Relaxed surfaces of CaPd4Sb2 (P42/mnm)

Miller indices refer to the conventional cell with roughly a = 8.1 Å, c = 4.2 Å. A slab's termination, or an adsorbate's site, needn't be the most stable one. Unless it was free, the lattice is the bulk crystal's, which may come from another functional.

A (211) slab (6 Ca, 24 Pd and 12 Sb atoms), relaxed in RPBE:
42
Lattice="9.2573 0 0 -3.9252 11.1711 0 0 0 22.4297" pbc="T T F"
Sb -0.088 1.742 7.574
Sb 4.76 2.039 7.62
Pd 2.068 10.866 7.721
Pd 3.606 8.232 8.257
Pd 2.276 2.839 8.381
Ca 5.006 5.285 8.486
Ca -1.285 10.961 8.626
Pd 1.874 6.024 8.658
Sb 1.046 8.583 8.667
Pd -0.188 4.106 8.791
Pd -0.983 6.876 8.913
Sb 6.095 8.378 8.947
Pd 6.976 2.025 9.162
Pd 4.696 10.813 9.177
Pd 4.247 2.169 10.332
Pd 1.807 10.714 10.467
Sb 7.226 4.252 10.646
Sb 2.678 4.422 10.576
Ca 0.703 2.104 11.215
Pd 0.303 5.636 11.185
Pd 6.688 6.853 11.233
Ca 3.369 7.689 11.215
Pd 0.051 8.526 11.197
Pd -2.821 9.742 11.244
Sb -0.487 11.127 11.784
Sb 4.061 10.957 11.853
Pd 4.932 4.665 11.962
Pd 6.417 2.039 12.098
Pd 3.688 2.183 13.267
Pd 2.043 4.565 13.253
Sb 0.644 7.001 13.483
Pd -1.535 8.503 13.517
Pd 1.595 0.101 13.638
Ca -1.233 4.417 13.804
Sb 5.693 6.795 13.763
Pd 4.865 9.354 13.772
Ca 1.733 10.094 13.944
Pd 8.388 1.369 14.049
Pd 3.133 7.146 14.172
Pd 4.671 4.512 14.709
Sb 5.904 2.169 14.81
Sb 1.495 2.465 14.855

A (211) slab with H added as an adsorbate (6 Ca, 1 H, 24 Pd and 12 Sb atoms), relaxed in RPBE with the first 24 atoms held:
43
Lattice="9.2573 0 0 -3.9252 11.1711 0 0 0 22.4297" pbc="T T F"
Sb -0.088 1.742 6.324
Sb 4.76 2.039 6.37
Pd 2.068 10.866 6.471
Pd 3.606 8.232 7.007
Pd 2.276 2.839 7.131
Ca 5.006 5.285 7.236
Pd 1.874 6.024 7.408
Sb 1.046 8.583 7.417
Ca -1.285 10.961 7.376
Pd -0.188 4.106 7.541
Pd -0.983 6.876 7.663
Sb 6.095 8.378 7.697
Pd 6.976 2.025 7.912
Pd 4.696 10.813 7.927
Pd 4.247 2.169 9.082
Pd 1.807 10.714 9.217
Sb 2.678 4.422 9.326
Sb 7.226 4.252 9.396
Pd 0.303 5.636 9.935
Pd 0.051 8.526 9.947
Ca 0.703 2.104 9.965
Pd 6.688 6.853 9.983
Ca 3.369 7.689 9.965
Pd -2.821 9.742 9.994
Sb -0.503 11.133 10.514
Sb 4.07 10.956 10.598
Pd 4.93 4.676 10.712
Pd 6.415 2.028 10.844
Pd 3.686 2.186 12.003
Pd 2.069 4.592 12.012
Sb 0.63 6.982 12.233
Pd -1.538 8.501 12.258
Pd 1.601 0.094 12.387
Sb 5.727 6.755 12.52
Ca -1.218 4.385 12.571
Pd 4.888 9.334 12.559
Ca 1.666 10.121 12.663
Pd 8.408 1.378 12.782
Pd 3.147 7.108 12.951
Pd 4.679 4.482 13.46
H 3.498 8.749 13.468
Sb 5.91 2.137 13.556
Sb 1.512 2.467 13.608

A (211) slab with H added as an adsorbate (6 Ca, 1 H, 24 Pd and 12 Sb atoms), relaxed in RPBE with the first 24 atoms held:
43
Lattice="9.2573 0 0 -3.9252 11.1711 0 0 0 22.4297" pbc="T T F"
Sb -0.088 1.742 6.324
Sb 4.76 2.039 6.37
Pd 2.068 10.866 6.471
Pd 3.606 8.232 7.007
Pd 2.276 2.839 7.131
Ca 5.006 5.285 7.236
Pd 1.874 6.024 7.408
Sb 1.046 8.583 7.417
Ca -1.285 10.961 7.376
Pd -0.188 4.106 7.541
Pd -0.983 6.876 7.663
Sb 6.095 8.378 7.697
Pd 6.976 2.025 7.912
Pd 4.696 10.813 7.927
Pd 4.247 2.169 9.082
Pd 1.807 10.714 9.217
Sb 2.678 4.422 9.326
Sb 7.226 4.252 9.396
Pd 0.303 5.636 9.935
Pd 0.051 8.526 9.947
Ca 0.703 2.104 9.965
Pd 6.688 6.853 9.983
Ca 3.369 7.689 9.965
Pd -2.821 9.742 9.994
Sb -0.487 11.125 10.538
Sb 4.056 10.926 10.633
Pd 4.937 4.635 10.72
Pd 6.429 2.018 10.84
Pd 3.675 2.21 11.991
Pd 2.058 4.615 11.998
Sb 0.636 7.005 12.236
Pd -1.551 8.487 12.321
Pd 1.683 0.134 12.498
Sb 5.662 6.746 12.499
Ca -1.233 4.43 12.554
Pd 4.933 9.358 12.594
Ca 1.706 10.091 12.715
Pd 8.437 1.405 12.778
Pd 3.128 7.204 12.896
H -2.602 9.683 13.218
Sb 5.914 2.159 13.53
Pd 4.636 4.484 13.484
Sb 1.522 2.541 13.626

A (211) slab with H added as an adsorbate (6 Ca, 1 H, 24 Pd and 12 Sb atoms), relaxed in RPBE with the first 24 atoms held:
43
Lattice="9.2573 0 0 -3.9252 11.1711 0 0 0 22.4297" pbc="T T F"
Sb -0.088 1.742 6.324
Sb 4.76 2.039 6.37
Pd 2.068 10.866 6.471
Pd 3.606 8.232 7.007
Pd 2.276 2.839 7.131
Ca 5.006 5.285 7.236
Pd 1.874 6.024 7.408
Sb 1.046 8.583 7.417
Ca -1.285 10.961 7.376
Pd -0.188 4.106 7.541
Pd -0.983 6.876 7.663
Sb 6.095 8.378 7.697
Pd 6.976 2.025 7.912
Pd 4.696 10.813 7.927
Pd 4.247 2.169 9.082
Pd 1.807 10.714 9.217
Sb 2.678 4.422 9.326
Sb 7.226 4.252 9.396
Pd 0.303 5.636 9.935
Pd 0.051 8.526 9.947
Ca 0.703 2.104 9.965
Pd 6.688 6.853 9.983
Ca 3.369 7.689 9.965
Pd -2.821 9.742 9.994
Sb -0.493 11.125 10.537
Sb 4.053 10.956 10.568
Pd 4.936 4.642 10.722
Pd 6.454 2.036 10.873
Pd 3.681 2.197 12.017
Pd 2.046 4.599 11.994
Sb 0.644 7.008 12.239
Pd -1.529 8.508 12.262
Pd 1.657 0.142 12.48
Sb 5.693 6.798 12.506
Ca -1.235 4.417 12.559
Pd 4.88 9.389 12.584
Ca 1.741 10.107 12.705
Pd 8.356 1.239 12.889
Pd 3.142 7.18 12.898
H -3.806 10.945 13.396
Pd 4.67 4.522 13.471
Sb 5.9 2.18 13.574
Sb 1.527 2.545 13.634

A (211) slab with H added as an adsorbate (6 Ca, 1 H, 24 Pd and 12 Sb atoms), relaxed in RPBE with the first 24 atoms held:
43
Lattice="9.2573 0 0 -3.9252 11.1711 0 0 0 22.4297" pbc="T T F"
Sb -0.088 1.742 6.324
Sb 4.76 2.039 6.37
Pd 2.068 10.866 6.471
Pd 3.606 8.232 7.007
Pd 2.276 2.839 7.131
Ca 5.006 5.285 7.236
Pd 1.874 6.024 7.408
Sb 1.046 8.583 7.417
Ca -1.285 10.961 7.376
Pd -0.188 4.106 7.541
Pd -0.983 6.876 7.663
Sb 6.095 8.378 7.697
Pd 6.976 2.025 7.912
Pd 4.696 10.813 7.927
Pd 4.247 2.169 9.082
Pd 1.807 10.714 9.217
Sb 2.678 4.422 9.326
Sb 7.226 4.252 9.396
Pd 0.303 5.636 9.935
Pd 0.051 8.526 9.947
Ca 0.703 2.104 9.965
Pd 6.688 6.853 9.983
Ca 3.369 7.689 9.965
Pd -2.821 9.742 9.994
Sb -0.474 11.133 10.539
Sb 4.054 10.949 10.577
Pd 4.915 4.669 10.743
Pd 6.433 2.035 10.854
Pd 3.714 2.216 12.03
Pd 2.082 4.582 12.004
Sb 0.596 6.942 12.257
Pd -1.547 8.504 12.256
Pd 1.646 0.085 12.41
Sb 5.647 6.844 12.485
Pd 4.869 9.397 12.529
Ca -1.278 4.375 12.633
Ca 1.713 9.967 12.683
Pd 8.432 1.296 12.791
Pd 3.098 7.198 12.899
Pd 5.066 4.412 13.549
Sb 5.92 1.953 13.556
Sb 1.513 2.471 13.576
H 6.2 4.577 14.662

A (211) slab with OH added as an adsorbate (6 Ca, 1 H, 1 O, 24 Pd and 12 Sb atoms), relaxed in RPBE with the first 24 atoms held:
44
Lattice="9.2573 0 0 -3.9252 11.1711 0 0 0 22.4297" pbc="T T F"
Sb -0.088 1.742 6.324
Sb 4.76 2.039 6.37
Pd 2.068 10.866 6.471
Pd 3.606 8.232 7.007
Pd 2.276 2.839 7.131
Ca 5.006 5.285 7.236
Pd 1.874 6.024 7.408
Sb 1.046 8.583 7.417
Ca -1.285 10.961 7.376
Pd -0.188 4.106 7.541
Pd -0.983 6.876 7.663
Sb 6.095 8.378 7.697
Pd 6.976 2.025 7.912
Pd 4.696 10.813 7.927
Pd 4.247 2.169 9.082
Pd 1.807 10.714 9.217
Sb 2.678 4.422 9.326
Sb 7.226 4.252 9.396
Pd 0.303 5.636 9.935
Pd 0.051 8.526 9.947
Ca 0.703 2.104 9.965
Pd 6.688 6.853 9.983
Ca 3.369 7.689 9.965
Pd -2.821 9.742 9.994
Sb 4.056 10.951 10.63
Sb -0.467 11.12 10.562
Pd 4.944 4.658 10.733
Pd 6.394 2.015 10.872
Pd 3.658 2.219 11.99
Pd 1.986 4.571 12.002
Sb 0.629 7.015 12.222
Pd -1.562 8.492 12.262
Pd 1.552 0.135 12.351
Ca -1.175 4.431 12.537
Sb 5.69 6.724 12.524
Pd 4.878 9.295 12.486
Pd 8.363 1.421 12.802
Ca 1.776 10.028 12.832
Pd 3.126 7.112 12.915
Sb 5.87 2.267 13.536
Pd 4.494 4.514 13.503
Sb 1.499 2.473 13.642
O 5.314 0.333 14.494
H 4.427 0.472 14.871

A (211) slab with OH added as an adsorbate (6 Ca, 1 H, 1 O, 24 Pd and 12 Sb atoms), relaxed in RPBE with the first 24 atoms held:
44
Lattice="9.2573 0 0 -3.9252 11.1711 0 0 0 22.4297" pbc="T T F"
Sb -0.088 1.742 6.324
Sb 4.76 2.039 6.37
Pd 2.068 10.866 6.471
Pd 3.606 8.232 7.007
Pd 2.276 2.839 7.131
Ca 5.006 5.285 7.236
Pd 1.874 6.024 7.408
Sb 1.046 8.583 7.417
Ca -1.285 10.961 7.376
Pd -0.188 4.106 7.541
Pd -0.983 6.876 7.663
Sb 6.095 8.378 7.697
Pd 6.976 2.025 7.912
Pd 4.696 10.813 7.927
Pd 4.247 2.169 9.082
Pd 1.807 10.714 9.217
Sb 2.678 4.422 9.326
Sb 7.226 4.252 9.396
Pd 0.303 5.636 9.935
Pd 0.051 8.526 9.947
Ca 0.703 2.104 9.965
Pd 6.688 6.853 9.983
Ca 3.369 7.689 9.965
Pd -2.821 9.742 9.994
Sb -0.477 11.123 10.536
Sb 4.045 10.937 10.639
Pd 4.941 4.648 10.712
Pd 6.426 2.034 10.834
Pd 3.693 2.195 11.994
Pd 2.106 4.673 12.013
Sb 0.695 7.021 12.178
Pd -1.548 8.441 12.266
Pd 1.605 0.13 12.38
Ca -1.199 4.484 12.541
Sb 5.607 6.764 12.472
Pd 4.938 9.355 12.522
Pd 8.422 1.459 12.771
Ca 1.615 10.188 12.993
Pd 3.116 7.273 13.205
Sb 5.919 2.283 13.526
Pd 4.568 4.551 13.482
Sb 1.532 2.523 13.587
O 2.298 8.97 14.592
H 2.863 8.993 15.377

A (211) slab with OH added as an adsorbate (6 Ca, 1 H, 1 O, 24 Pd and 12 Sb atoms), relaxed in RPBE with the first 24 atoms held:
44
Lattice="9.2573 0 0 -3.9252 11.1711 0 0 0 22.4297" pbc="T T F"
Sb -0.088 1.742 6.324
Sb 4.76 2.039 6.37
Pd 2.068 10.866 6.471
Pd 3.606 8.232 7.007
Pd 2.276 2.839 7.131
Ca 5.006 5.285 7.236
Pd 1.874 6.024 7.408
Sb 1.046 8.583 7.417
Ca -1.285 10.961 7.376
Pd -0.188 4.106 7.541
Pd -0.983 6.876 7.663
Sb 6.095 8.378 7.697
Pd 6.976 2.025 7.912
Pd 4.696 10.813 7.927
Pd 4.247 2.169 9.082
Pd 1.807 10.714 9.217
Sb 2.678 4.422 9.326
Sb 7.226 4.252 9.396
Pd 0.303 5.636 9.935
Pd 0.051 8.526 9.947
Ca 0.703 2.104 9.965
Pd 6.688 6.853 9.983
Ca 3.369 7.689 9.965
Pd -2.821 9.742 9.994
Sb -0.505 11.089 10.549
Sb 4.063 10.937 10.627
Pd 4.937 4.682 10.711
Pd 6.449 2.059 10.833
Pd 3.666 2.212 11.865
Pd 1.981 4.52 12.019
Sb 0.614 6.977 12.226
Pd -1.539 8.543 12.266
Pd 1.537 0.208 12.392
Sb 5.686 6.784 12.521
Pd 4.87 9.346 12.556
Ca -1.267 4.365 12.741
Ca 1.754 10.036 12.704
Pd 8.249 1.211 12.848
Pd 3.114 7.122 12.906
Pd 4.534 4.491 13.439
Sb 5.726 2.12 13.511
Sb 1.751 2.489 13.771
O -0.444 3.315 14.472
H -0.584 3.042 15.391
